Relaxed point defects in GaIn15N16 (P-42m)

Each is one defect in a periodic cell, named by the atoms that it adds and removes. Nearby atoms may have rearranged, and its site needn't be the most stable one. Unless it was free, the lattice is the bulk crystal's, which may come from another functional.

One N vacancy (Ga2In30N31, charge +1), relaxed in r2SCAN+rVV10:
63
Lattice="0 0 9.9037 9.9064 0 0 0 9.9064 0" pbc="T T T"
In 7.462 2.444 0.007
In 4.956 4.949 0.007
In 2.437 7.472 0.003
In 7.468 7.466 0
N 8.77 8.774 1.14
N 1.144 1.146 1.154
N 6.205 6.215 1.232
N 6.192 1.224 1.272
N 3.696 3.679 1.25
N 8.678 3.701 1.254
N 1.23 6.21 1.251
N 3.695 8.705 1.273
In 2.414 0.018 2.481
In 7.5 -0.001 2.474
In 9.893 2.416 2.474
In 4.938 2.454 2.493
In 2.467 4.96 2.477
In 7.432 4.953 2.473
In 4.952 7.436 2.48
In 0.003 7.496 2.468
N 1.248 3.672 3.698
N 6.19 3.682 3.725
N 3.696 6.211 3.724
N 8.683 6.211 3.701
N 6.195 8.701 3.704
N 8.765 1.137 3.806
N 1.154 8.787 3.802
Ga 0.003 0.008 4.945
In 2.47 2.407 4.92
In 7.476 2.442 4.949
In 2.439 7.466 4.949
In 4.955 0.015 4.953
In 0.008 4.946 4.953
In 4.952 4.961 4.953
In 7.47 7.473 4.96
N 1.16 1.143 6.076
N 8.778 8.779 6.09
N 6.202 1.235 6.194
N 3.696 3.675 6.159
N 8.682 3.698 6.2
N 1.229 6.212 6.197
N 6.211 6.209 6.178
N 3.701 8.701 6.184
In 2.413 0.002 7.431
In 7.497 0 7.427
In 0.01 2.423 7.421
In 4.951 2.469 7.438
In 2.464 4.949 7.419
In 7.442 4.953 7.431
In 4.96 7.445 7.424
In 9.904 7.489 7.426
N 3.694 1.226 8.653
N 1.232 3.7 8.653
N 6.207 3.698 8.675
N 3.699 6.21 8.673
N 8.682 6.211 8.653
N 6.213 8.687 8.653
N 8.772 1.147 8.761
N 1.14 8.767 8.756
In 4.954 0.004 9.896
In 2.438 2.441 9.899
In -0.001 4.954 9.903
Ga 0.004 9.903 9.9

One Ga vacancy (GaIn30N32, charge -3), relaxed in r2SCAN+rVV10:
63
Lattice="0 0 9.9037 9.9064 0 0 0 9.9064 0" pbc="T T T"
In 2.422 2.422 0.014
In 4.954 4.953 0
In 7.485 7.485 0.007
N 3.718 3.718 1.227
N 6.195 6.196 1.223
N 6.195 1.24 1.259
N 1.262 1.263 1.27
N 8.671 3.714 1.259
N 1.241 6.195 1.259
N 3.713 8.671 1.259
N 8.65 8.651 1.257
In 2.403 0.018 2.46
In 0.015 2.404 2.46
In 4.938 2.471 2.478
In 2.47 4.938 2.478
In 7.438 4.971 2.476
In 4.97 7.438 2.476
In 9.894 7.509 2.455
In 7.508 9.894 2.456
N 3.716 1.227 3.721
N 1.226 3.716 3.721
N 6.211 3.702 3.722
N 3.7 6.211 3.721
N 8.685 6.198 3.713
N 6.197 8.684 3.714
N 8.759 1.149 3.817
N 1.149 8.761 3.816
Ga 0.002 0.003 4.948
In 4.953 -0.001 4.95
In 2.436 2.436 4.943
In 4.954 4.955 4.95
In 9.905 4.954 4.95
In 7.471 7.471 4.938
In 7.468 2.438 4.961
In 2.438 7.469 4.961
N 1.146 1.146 6.088
N 8.763 8.764 6.079
N 6.189 1.228 6.179
N 3.698 3.701 6.176
N 8.682 3.715 6.181
N 1.227 6.191 6.179
N 6.211 6.211 6.173
N 3.715 8.682 6.18
In 7.505 0.018 7.437
In 9.887 2.398 7.445
In 4.965 2.469 7.425
In 7.437 4.938 7.423
In 2.468 4.968 7.426
In 4.938 7.436 7.422
In 0.018 7.506 7.437
In 2.398 9.886 7.445
N 3.709 1.236 8.639
N 8.636 1.263 8.637
N 1.237 3.709 8.64
N 8.672 6.197 8.635
N 1.261 8.638 8.638
N 6.196 8.672 8.634
N 6.189 3.718 8.672
N 3.719 6.189 8.673
In 4.954 0 9.901
In 7.48 2.427 9.889
In 0.001 4.954 9.901
In 2.426 7.481 9.888

One Ga vacancy (GaIn30N32, charge -1, atomic moments summing to 1.4 μB), relaxed in r2SCAN+rVV10:
63
Lattice="0 0 9.9037 9.9064 0 0 0 9.9064 0" pbc="T T T"
In 7.447 2.447 0.03
In 4.957 4.957 0.005
In 9.903 4.957 0
In 2.448 7.446 0.032
In 7.485 7.487 0.028
In 4.956 9.904 0.001
N 3.713 3.714 1.233
N 6.193 6.195 1.227
N 8.689 8.69 1.224
N 6.194 1.228 1.267
N 1.341 1.337 1.33
N 8.671 3.711 1.261
N 1.226 6.196 1.266
N 3.711 8.671 1.261
In 9.871 2.423 2.499
In 4.943 2.467 2.482
In 2.465 4.943 2.481
In 7.429 4.97 2.483
In 4.969 7.428 2.484
In 9.872 7.507 2.46
In 2.425 9.87 2.502
In 7.505 9.874 2.459
N 3.704 1.224 3.713
N 1.222 3.704 3.712
N 6.206 3.696 3.725
N 3.694 6.205 3.724
N 8.678 6.194 3.716
N 6.193 8.679 3.716
N 8.753 1.137 3.822
N 1.136 8.753 3.822
In 2.443 2.444 4.939
In 4.954 4.955 4.949
In 9.898 4.956 4.947
In 7.462 7.463 4.936
In 4.955 9.9 4.946
Ga 9.904 9.905 4.949
In 7.46 2.435 4.957
In 2.434 7.46 4.957
N 1.146 1.147 6.08
N 8.761 8.762 6.084
N 6.194 1.223 6.191
N 3.698 3.7 6.177
N 8.671 3.712 6.183
N 1.222 6.196 6.192
N 6.207 6.207 6.179
N 3.712 8.671 6.183
In 2.445 0.024 7.391
In 0.019 2.441 7.395
In 4.968 2.474 7.419
In 7.433 4.945 7.428
In 2.471 4.967 7.42
In 4.944 7.432 7.426
In 9.877 7.474 7.415
In 7.472 9.879 7.416
N 3.714 1.234 8.639
N 8.59 1.329 8.57
N 1.232 3.712 8.639
N 8.666 6.2 8.648
N 1.337 8.588 8.564
N 6.196 8.666 8.648
N 6.196 3.707 8.676
N 3.705 6.195 8.675
In 2.471 2.471 9.873

One Ga vacancy (GaIn30N32, charge -2, atomic moments summing to 0.7 μB), relaxed in r2SCAN+rVV10:
63
Lattice="0 0 9.9037 9.9064 0 0 0 9.9064 0" pbc="T T T"
In 7.492 7.491 0.011
N 3.712 3.711 1.227
N 6.196 6.196 1.218
N 6.193 1.237 1.258
N 8.661 3.712 1.252
N 1.236 6.195 1.256
N 3.713 8.661 1.25
N 8.666 8.669 1.253
N 1.373 1.374 1.368
In 9.852 2.442 2.504
In 4.943 2.467 2.476
In 2.465 4.944 2.474
In 7.428 4.973 2.477
In 4.972 7.427 2.475
In 9.881 7.495 2.454
In 2.441 9.851 2.501
In 7.492 9.881 2.457
N 3.701 1.224 3.707
N 1.225 3.703 3.709
N 6.205 3.696 3.719
N 3.696 6.203 3.718
N 8.677 6.193 3.715
N 6.191 8.675 3.716
N 8.749 1.139 3.816
N 1.138 8.75 3.815
Ga 9.905 -0.001 4.948
In 2.434 2.433 4.948
In 4.954 4.953 4.949
In 7.471 7.47 4.946
In 7.457 2.435 4.966
In 9.899 4.956 4.951
In 2.435 7.457 4.963
In 4.953 9.898 4.951
N 1.143 1.142 6.083
N 8.767 8.766 6.084
N 6.193 1.215 6.183
N 3.695 3.694 6.17
N 8.677 3.712 6.175
N 1.217 6.194 6.184
N 6.209 6.206 6.172
N 3.712 8.673 6.176
In 7.513 0.01 7.448
In 9.888 2.403 7.426
In 4.971 2.467 7.413
In 7.439 4.943 7.423
In 2.468 4.97 7.413
In 4.945 7.436 7.421
In 2.401 9.883 7.429
In 0.013 7.515 7.451
N 3.713 1.227 8.629
N 8.643 1.278 8.641
N 1.228 3.712 8.63
N 8.672 6.2 8.639
N 6.2 8.671 8.639
N 6.183 3.718 8.666
N 3.716 6.186 8.664
N 1.26 8.661 8.657
In 2.477 2.476 9.849
In 7.461 2.431 9.886
In 4.957 4.96 9.897
In 9.903 4.957 9.899
In 2.427 7.466 9.882
In 4.958 9.903 9.898

One In vacancy (Ga2In29N32, charge -3), relaxed in r2SCAN+rVV10:
63
Lattice="0 0 9.9037 9.9064 0 0 0 9.9064 0" pbc="T T T"
In 7.485 2.449 0.009
In 0.012 4.939 0.019
In 4.941 4.965 0.006
In 2.452 7.532 0.044
In 7.459 7.46 0.003
In 4.927 9.892 0.038
In 2.422 2.369 0.056
N 1.055 1.161 1.051
N 8.754 8.775 1.114
N 6.225 1.242 1.245
N 3.699 3.699 1.222
N 1.223 6.221 1.249
N 6.225 6.189 1.236
N 3.76 8.64 1.204
N 8.7 3.686 1.275
In 7.495 0.001 2.473
In 0.07 2.316 2.465
In 4.92 2.431 2.499
In 2.464 4.955 2.474
In 7.466 4.954 2.478
In 4.925 7.472 2.454
In 0.074 7.596 2.477
N 1.222 3.688 3.696
N 6.222 3.718 3.713
N 3.703 6.207 3.727
N 8.708 6.229 3.67
N 6.229 8.667 3.704
N 8.75 1.14 3.827
N 3.757 1.265 3.754
N 1.059 8.739 3.905
In 4.93 0.014 4.915
In 2.451 2.38 4.908
In 7.457 2.448 4.947
In 4.943 4.941 4.948
In 0.014 4.97 4.93
In 2.431 7.535 4.899
In 7.491 7.46 4.941
Ga 0.004 9.89 4.958
N 1.122 1.152 6.121
N 8.739 8.768 6.123
N 6.214 1.233 6.207
N 3.681 3.706 6.184
N 8.688 3.712 6.194
N 1.245 6.212 6.19
N 6.21 6.208 6.175
N 3.715 8.677 6.212
In 2.417 0 7.426
In 0.001 2.428 7.444
In 4.944 2.472 7.414
In 2.461 4.954 7.429
In 7.439 4.954 7.427
In 4.946 7.433 7.443
In 0.004 7.483 7.407
In 7.465 9.904 7.424
N 3.709 1.232 8.643
N 6.214 8.676 8.648
N 8.726 1.146 8.719
N 1.242 3.699 8.66
N 6.206 3.702 8.676
N 3.68 6.204 8.673
N 8.689 6.2 8.655
N 1.122 8.76 8.733
Ga 9.904 0.03 9.885

One In vacancy (Ga2In29N32, charge -1, atomic moments summing to 1.4 μB), loosely relaxed in r2SCAN+rVV10:
63
Lattice="0 0 9.9037 9.9064 0 0 0 9.9064 0" pbc="T T T"
In 4.959 0.003 0.003
In 0.01 4.95 0.017
In 4.949 4.969 0.002
In 2.434 7.508 0.042
In 7.458 7.451 0.006
N 0.974 1.267 0.968
N 8.754 8.763 1.126
N 6.233 1.233 1.239
N 3.702 3.704 1.229
N 6.211 6.196 1.241
N 3.785 8.64 1.172
N 8.7 3.679 1.267
N 1.221 6.216 1.257
In 0.008 2.37 2.522
In 4.974 2.471 2.451
In 2.464 4.962 2.481
In 7.46 4.958 2.48
In 4.926 7.462 2.476
In 0.067 7.576 2.496
In 7.494 9.897 2.476
N 1.227 3.686 3.7
N 6.216 3.709 3.721
N 3.694 6.213 3.729
N 8.703 6.217 3.677
N 6.228 8.66 3.704
N 8.742 1.131 3.83
N 3.846 1.338 3.829
N 1.093 8.78 3.86
In 2.402 2.397 4.949
In 0.009 4.97 4.941
In 4.939 4.951 4.947
In 7.49 7.448 4.948
In 2.413 7.534 4.897
In 7.457 2.444 4.957
Ga 0.004 9.874 4.951
In 4.969 9.86 4.965
N 1.115 1.135 6.124
N 8.746 8.758 6.119
N 6.211 1.224 6.211
N 3.684 3.686 6.17
N 8.685 3.705 6.196
N 1.244 6.209 6.19
N 6.205 6.201 6.178
N 3.701 8.667 6.219
In 9.901 2.423 7.435
In 4.952 2.472 7.416
In 2.462 4.957 7.42
In 7.44 4.953 7.427
In 4.946 7.425 7.441
In 0.001 7.47 7.407
In 2.411 9.897 7.428
In 7.48 9.89 7.423
N 3.708 1.226 8.639
N 6.217 8.669 8.647
N 8.743 1.143 8.739
N 1.232 3.697 8.657
N 6.204 3.701 8.676
N 3.679 6.205 8.682
N 8.685 6.196 8.658
N 1.125 8.75 8.743
In 2.476 2.438 9.898
In 7.479 2.45 9.902
Ga 9.863 9.864 9.855

One In vacancy (Ga2In29N32, charge -2, atomic moments summing to 0.7 μB), loosely relaxed in r2SCAN+rVV10:
63
Lattice="0 0 9.9037 9.9064 0 0 0 9.9064 0" pbc="T T T"
In 2.439 2.401 0.036
In 7.487 2.453 0.011
In 0.007 4.94 0.02
In 4.942 4.96 0.012
In 2.403 7.492 0.007
In 7.462 7.462 0.009
N 1.048 1.186 1.024
N 3.829 8.572 1.107
N 8.756 8.774 1.121
N 3.7 3.699 1.23
N 6.208 6.205 1.243
N 6.227 1.247 1.25
N 8.706 3.68 1.282
N 1.216 6.218 1.259
In 7.498 0.004 2.476
In 0.068 2.322 2.488
In 4.922 2.434 2.507
In 2.461 4.951 2.48
In 7.461 4.953 2.485
In 4.939 7.458 2.507
In 0.06 7.586 2.493
N 3.749 1.238 3.733
N 1.227 3.684 3.701
N 6.217 3.719 3.719
N 3.69 6.211 3.733
N 8.701 6.223 3.678
N 6.228 8.678 3.71
N 8.751 1.14 3.828
N 1.07 8.75 3.888
In 4.931 0.021 4.93
In 2.457 2.366 4.905
In 7.459 2.45 4.95
In 0.014 4.964 4.934
In 2.419 7.539 4.911
In 7.488 7.46 4.946
In 4.942 4.945 4.951
Ga 0.007 9.886 4.956
N 1.122 1.149 6.119
N 8.738 8.769 6.123
N 6.217 1.238 6.214
N 3.681 3.704 6.179
N 8.688 3.711 6.199
N 1.24 6.211 6.195
N 6.208 6.21 6.18
N 3.711 8.68 6.218
In 2.412 0.002 7.424
In 7.473 0.003 7.424
In 0.002 2.427 7.44
In 4.949 2.483 7.411
In 2.46 4.953 7.422
In 7.44 4.954 7.427
In 4.946 7.436 7.436
In 9.901 7.479 7.403
N 3.705 1.24 8.638
N 8.734 1.148 8.732
N 1.238 3.703 8.663
N 6.208 3.707 8.683
N 3.684 6.208 8.681
N 8.684 6.202 8.661
N 6.213 8.675 8.653
N 1.115 8.761 8.733
In 4.967 0.037 9.899
Ga 9.889 0.008 9.877

One interstitial N atom (Ga2In30N33, charge +1, atomic moments summing to 1.4 μB), loosely relaxed in r2SCAN+rVV10:
65
Lattice="0 0 9.9037 9.9064 0 0 0 9.9064 0" pbc="T T T"
N 0.478 1.112 1.01
N 8.684 8.686 1.101
N 6.205 1.223 1.235
N 8.637 3.725 1.229
N 1.216 6.202 1.233
N 6.19 6.215 1.226
N 3.695 8.671 1.23
N 3.783 3.778 1.25
N 1.653 1.467 1.452
In 9.892 7.487 2.44
In 7.483 9.891 2.446
In 4.979 2.477 2.477
In 2.465 4.962 2.465
In 7.407 4.984 2.47
In 4.952 7.424 2.471
In 9.739 2.587 2.641
In 2.6 9.804 2.652
N 1.233 3.739 3.731
N 6.217 3.712 3.726
N 3.685 6.217 3.717
N 8.682 6.213 3.68
N 6.204 8.677 3.682
N 8.729 1.123 3.813
N 3.769 1.26 3.764
N 1.12 8.763 3.783
Ga 9.896 0 4.935
In 4.937 4.955 4.942
In 2.423 7.452 4.949
In 7.454 7.453 4.926
In 2.437 2.445 4.955
In 7.437 2.443 4.966
In 9.887 4.982 4.966
In 4.978 9.884 4.972
N 1.127 1.133 6.074
N 8.76 8.758 6.056
N 6.192 1.231 6.187
N 3.684 3.708 6.181
N 8.684 3.688 6.191
N 1.217 6.215 6.194
N 6.197 6.206 6.165
N 3.67 8.682 6.188
In 2.396 0.005 7.409
In 9.889 2.389 7.414
In 4.962 2.476 7.393
In 7.429 4.941 7.398
In 2.446 4.965 7.404
In 4.917 7.422 7.398
In 9.875 7.467 7.382
In 7.424 9.861 7.351
N 3.705 1.217 8.621
N 1.209 3.684 8.639
N 8.67 6.193 8.623
N 6.172 8.659 8.62
N 8.665 1.107 8.655
N 6.205 3.695 8.657
N 3.669 6.209 8.664
N 1.115 8.745 8.718
Ga 9.654 9.705 9.681
In 2.649 2.633 9.784
In 7.46 2.426 9.879
In 4.985 4.994 9.868
In 9.893 4.953 9.889
In 7.403 7.408 9.853
In 2.417 7.465 9.893
In 4.955 9.901 9.887

One interstitial N atom (Ga2In30N33, charge +3), loosely relaxed in r2SCAN+rVV10:
65
Lattice="0 0 9.9037 9.9064 0 0 0 9.9064 0" pbc="T T T"
In 7.446 2.422 0.004
In 9.901 4.957 0.008
In 2.422 7.445 0.005
In 4.957 9.9 0.009
N 1.177 1.157 0.515
N 8.75 8.75 1.123
N 8.665 3.696 1.247
N 6.216 6.215 1.239
N 3.695 8.666 1.249
N 6.201 1.22 1.252
N 3.756 3.754 1.26
N 1.219 6.2 1.253
N 1.233 1.234 1.654
In 4.974 2.463 2.485
In 2.464 4.973 2.484
In 7.405 4.98 2.49
In 4.98 7.405 2.489
In 9.901 7.474 2.461
In 7.474 9.901 2.461
In 9.64 2.702 2.804
In 2.702 9.639 2.808
N 6.21 3.698 3.728
N 3.7 6.209 3.727
N 8.679 6.214 3.691
N 6.214 8.679 3.69
N 8.733 1.113 3.83
N 3.747 1.254 3.766
N 1.254 3.747 3.764
N 1.113 8.731 3.832
In 7.459 7.459 4.947
In 2.447 2.447 4.994
In 7.415 2.449 4.993
In 4.957 4.956 4.959
In 9.874 4.997 4.993
In 2.449 7.412 4.993
In 4.997 9.872 4.995
Ga 9.904 9.903 4.975
N 1.135 1.133 6.094
N 8.764 8.765 6.086
N 6.21 1.213 6.204
N 3.705 3.706 6.2
N 8.676 3.688 6.203
N 1.212 6.209 6.203
N 6.21 6.209 6.182
N 3.688 8.673 6.203
In 9.897 2.399 7.406
In 5.003 2.475 7.385
In 7.431 4.947 7.424
In 2.475 5.003 7.386
In 4.948 7.428 7.426
In 9.859 7.432 7.378
In 2.401 9.894 7.406
In 7.431 9.859 7.379
N 3.72 1.202 8.618
N 1.203 3.719 8.618
N 8.718 1.119 8.714
N 6.213 3.69 8.681
N 3.69 6.21 8.683
N 8.673 6.193 8.658
N 1.12 8.714 8.713
N 6.193 8.672 8.659
In 2.789 2.789 9.599
Ga 9.589 9.587 9.566
In 5.01 5.007 9.89
In 7.424 7.422 9.888

One interstitial N atom (Ga2In30N33, charge -1), loosely relaxed in r2SCAN+rVV10:
65
Lattice="0 0 9.9037 9.9064 0 0 0 9.9064 0" pbc="T T T"
N 8.627 8.658 1.075
N 6.204 1.235 1.241
N 8.697 3.678 1.245
N 3.768 3.783 1.24
N 1.22 6.229 1.242
N 6.201 6.183 1.243
N 0.783 0.48 1.328
N 3.71 8.68 1.253
N 1.633 1.6 1.488
In 0.009 7.572 2.432
In 7.501 9.895 2.436
In 4.945 2.474 2.472
In 2.464 4.974 2.474
In 7.454 4.956 2.47
In 4.972 7.435 2.473
In 9.902 2.497 2.573
In 2.525 9.827 2.632
N 6.222 3.701 3.712
N 3.708 6.224 3.722
N 8.699 6.238 3.662
N 6.221 8.689 3.689
N 8.761 1.133 3.799
N 3.777 1.239 3.784
N 1.252 3.766 3.767
N 1.139 8.732 3.88
In 7.457 2.435 4.939
In 4.958 4.952 4.934
In 7.469 7.463 4.924
In 2.453 2.454 4.953
In 9.894 4.997 4.954
In 2.446 7.439 4.979
In 4.999 9.889 4.987
Ga 9.905 9.902 4.953
N 1.135 1.149 6.08
N 8.748 8.77 6.079
N 6.227 1.236 6.209
N 3.711 3.715 6.186
N 8.677 3.697 6.171
N 1.222 6.204 6.207
N 6.21 6.212 6.165
N 3.696 8.686 6.202
In 9.901 2.42 7.399
In 4.966 2.475 7.406
In 7.428 4.931 7.397
In 2.469 4.974 7.41
In 4.936 7.43 7.409
In 9.877 7.46 7.385
In 2.392 9.903 7.413
In 7.463 9.883 7.404
N 3.697 1.231 8.622
N 1.209 3.719 8.609
N 8.666 6.176 8.624
N 6.176 8.676 8.631
N 8.728 1.143 8.701
N 6.209 3.698 8.668
N 3.681 6.228 8.678
N 1.103 8.727 8.687
In 2.567 2.604 9.815
In 7.387 7.388 9.849
Ga 9.726 9.754 9.759
In 4.943 0.007 9.9
In 7.465 2.438 9.897
In 0.004 4.956 9.902
In 4.973 4.987 9.88
In 2.413 7.508 9.903

One interstitial N atom (Ga2In30N33, charge -3), loosely relaxed in r2SCAN+rVV10:
65
Lattice="0 0 9.9037 9.9064 0 0 0 9.9064 0" pbc="T T T"
In 2.474 2.379 0.018
In 4.891 0.074 0.052
N 0.922 1.121 1.133
N 8.764 8.706 1.123
N 3.678 1.255 1.242
N 8.691 3.738 1.243
N 3.711 3.913 1.228
N 1.181 6.211 1.247
N 6.259 6.205 1.23
N 6.428 1.23 1.272
N 3.685 8.479 1.27
In 2.473 0.067 2.437
In 4.904 2.399 2.446
In 9.877 2.414 2.472
In 7.44 4.939 2.476
In 2.457 4.992 2.484
In 4.972 7.392 2.49
In 0.012 7.505 2.47
In 7.547 9.878 2.482
N 1.222 3.694 3.705
N 6.201 3.686 3.71
N 8.691 6.21 3.7
N 6.227 8.662 3.711
N 8.772 1.132 3.834
N 3.699 6.209 3.763
N 1.151 8.792 3.786
N 3.713 1.218 3.958
Ga 0.003 0.004 4.941
In 7.466 2.433 4.928
In 0.002 4.948 4.946
In 4.96 4.949 4.941
In 2.432 7.472 4.929
In 2.43 2.453 5.015
In 7.478 7.457 4.954
In 4.979 9.877 5.017
N 1.087 1.135 6.096
N 8.773 8.76 6.086
N 6.269 1.227 6.204
N 8.686 3.693 6.193
N 3.7 3.762 6.183
N 1.216 6.211 6.193
N 6.222 6.208 6.182
N 3.695 8.615 6.199
In 9.905 2.405 7.436
In 4.969 2.483 7.368
In 7.445 4.942 7.418
In 2.459 4.953 7.437
In 4.954 7.437 7.441
In 9.904 7.49 7.419
In 2.397 9.88 7.366
In 7.482 9.89 7.432
N 3.68 1.232 8.402
N 3.694 6.207 8.639
N 8.677 6.21 8.632
N 8.754 1.122 8.709
N 1.23 3.683 8.658
N 6.221 3.7 8.663
N 6.181 8.701 8.671
N 1.125 8.756 8.745
In 7.514 2.444 9.893
In 0.005 4.951 9.894
In 4.974 4.992 9.89
In 2.422 7.432 9.891
In 7.45 7.467 9.892
Ga 9.852 9.891 9.891

One interstitial N atom (Ga2In30N33, charge +2, atomic moments summing to 0.7 μB), loosely relaxed in r2SCAN+rVV10:
65
Lattice="0 0 9.9037 9.9064 0 0 0 9.9064 0" pbc="T T T"
In 9.903 4.954 0.003
In 4.956 9.905 -0.001
N 1.143 1.128 0.545
N 8.765 8.769 1.113
N 6.203 1.222 1.248
N 3.724 3.722 1.238
N 1.22 6.204 1.248
N 6.213 6.211 1.224
N 8.676 3.688 1.255
N 3.691 8.677 1.253
N 1.202 1.201 1.757
In 7.485 -0.001 2.458
In 4.966 2.464 2.478
In 2.463 4.963 2.474
In 7.413 4.977 2.478
In 4.977 7.412 2.477
In 9.905 7.488 2.456
In 9.683 2.652 2.781
In 2.66 9.685 2.782
N 6.209 3.703 3.718
N 3.702 6.207 3.715
N 8.682 6.216 3.682
N 6.216 8.679 3.684
N 8.72 1.118 3.848
N 3.755 1.25 3.771
N 1.25 3.75 3.767
N 1.12 8.722 3.844
In 7.463 7.461 4.939
In 2.451 2.45 4.99
In 7.412 2.453 4.989
In 4.96 4.961 4.952
In 9.879 4.999 4.988
In 2.452 7.409 4.989
In 5.001 9.877 4.991
Ga 9.9 9.899 4.972
N 1.137 1.134 6.09
N 8.761 8.759 6.085
N 6.207 1.218 6.206
N 3.711 3.712 6.191
N 8.67 3.7 6.194
N 1.218 6.204 6.208
N 6.214 6.212 6.176
N 3.699 8.666 6.194
In 9.891 2.409 7.399
In 4.991 2.48 7.397
In 2.476 4.985 7.403
In 7.43 4.952 7.427
In 4.951 7.426 7.427
In 9.869 7.444 7.39
In 2.411 9.889 7.399
In 7.443 9.868 7.386
N 3.732 1.202 8.598
N 1.202 3.721 8.61
N 8.706 1.132 8.691
N 6.214 3.695 8.681
N 3.692 6.212 8.682
N 8.673 6.195 8.658
N 1.13 8.712 8.695
N 6.195 8.671 8.656
Ga 9.697 9.705 9.634
In 2.671 2.658 9.67
In 7.455 2.424 9.901
In 4.982 4.982 9.891
In 7.444 7.444 9.89
In 2.423 7.456 9.902

One interstitial N atom (Ga2In30N33, charge -2, atomic moments summing to 0.8 μB), loosely relaxed in r2SCAN+rVV10:
65
Lattice="0 0 9.9037 9.9064 0 0 0 9.9064 0" pbc="T T T"
In 4.942 0.089 0.025
N 0.922 1.128 1.137
N 8.768 8.698 1.123
N 3.673 1.257 1.246
N 8.686 3.747 1.248
N 3.705 3.817 1.236
N 1.219 6.209 1.249
N 6.22 6.206 1.227
N 3.694 8.572 1.247
N 6.424 1.224 1.266
In 2.43 0.082 2.458
In 4.949 2.383 2.471
In 9.869 2.428 2.481
In 2.468 4.963 2.482
In 7.426 4.953 2.474
In 4.962 7.433 2.477
In 0.016 7.49 2.47
In 7.562 9.874 2.484
N 1.223 3.695 3.711
N 6.202 3.687 3.712
N 3.703 6.213 3.731
N 8.686 6.208 3.697
N 6.227 8.672 3.708
N 8.774 1.135 3.836
N 1.146 8.786 3.787
N 3.704 1.226 3.929
Ga 0.002 0 4.945
In 7.469 2.437 4.938
In 0 4.952 4.948
In 4.956 4.956 4.939
In 2.434 7.467 4.924
In 2.427 2.459 5.018
In 7.472 7.455 4.952
In 4.976 9.879 5.009
N 1.097 1.133 6.097
N 8.773 8.756 6.083
N 6.257 1.227 6.203
N 8.684 3.698 6.195
N 3.701 3.758 6.191
N 1.222 6.212 6.193
N 6.216 6.207 6.185
N 3.699 8.613 6.194
In 9.902 2.408 7.428
In 4.968 2.481 7.378
In 7.444 4.945 7.421
In 2.458 4.96 7.442
In 4.953 7.432 7.448
In 9.901 7.486 7.418
In 2.399 9.873 7.364
In 7.487 9.89 7.42
N 3.689 1.212 8.436
N 8.679 6.207 8.641
N 8.756 1.122 8.708
N 1.225 3.685 8.655
N 6.221 3.695 8.665
N 3.695 6.203 8.667
N 6.192 8.697 8.665
N 1.123 8.758 8.741
In 2.436 2.362 9.897
In 7.525 2.449 9.889
In 0.012 4.959 9.901
In 4.96 4.957 9.9
In 2.431 7.462 9.893
In 7.445 7.458 9.893
Ga 9.849 9.887 9.885

One interstitial Ga atom (Ga3In30N32, charge +3), relaxed in r2SCAN+rVV10:
65
Lattice="0 0 9.9037 9.9064 0 0 0 9.9064 0" pbc="T T T"
N 1.088 1.179 1.103
N 8.802 8.75 1.097
N 8.659 3.694 1.222
N 3.651 3.756 1.177
N 1.224 6.232 1.225
N 6.237 6.171 1.178
N 6.094 1.142 1.329
N 3.789 8.781 1.327
In 2.169 0.004 2.461
Ga 4.94 0.008 2.465
In 7.712 0.006 2.46
In 9.894 2.47 2.459
In 4.941 2.743 2.462
In 2.405 4.96 2.46
In 7.477 4.962 2.46
In 4.939 7.178 2.463
In 9.89 7.453 2.46
N 3.788 1.144 3.593
N 6.096 8.781 3.593
N 1.228 3.688 3.697
N 6.236 3.756 3.742
N 3.645 6.166 3.748
N 8.657 6.23 3.699
N 8.797 1.179 3.816
N 1.082 8.739 3.821
In 2.432 2.437 4.939
In 7.47 2.457 4.944
In 2.411 7.464 4.95
In 7.455 7.484 4.939
Ga 9.898 0.011 4.96
In 4.942 4.96 4.985
In 9.896 4.958 4.955
In 4.942 0.005 5.212
N 1.135 1.149 6.07
N 8.753 8.778 6.063
N 6.24 1.273 6.24
N 3.674 3.694 6.156
N 8.671 3.704 6.187
N 1.209 6.216 6.191
N 6.209 6.229 6.154
N 3.643 8.646 6.245
In 2.353 0.008 7.415
In 7.534 0.011 7.411
In 9.894 2.437 7.412
In 4.945 2.527 7.413
In 2.434 4.962 7.414
In 7.452 4.962 7.412
In 4.942 7.396 7.416
In 9.894 7.488 7.411
N 3.649 1.275 8.582
N 1.213 3.703 8.635
N 8.673 6.22 8.635
N 6.241 8.654 8.581
N 6.212 3.697 8.671
N 3.673 6.228 8.675
N 8.75 1.152 8.758
N 1.133 8.772 8.759
In 4.942 0.007 9.619
In 4.944 4.963 9.844
Ga 9.898 0.013 9.859
In 7.451 2.438 9.892
In 2.415 2.457 9.879
In 9.896 4.961 9.868
In 2.429 7.484 9.89
In 7.472 7.468 9.878
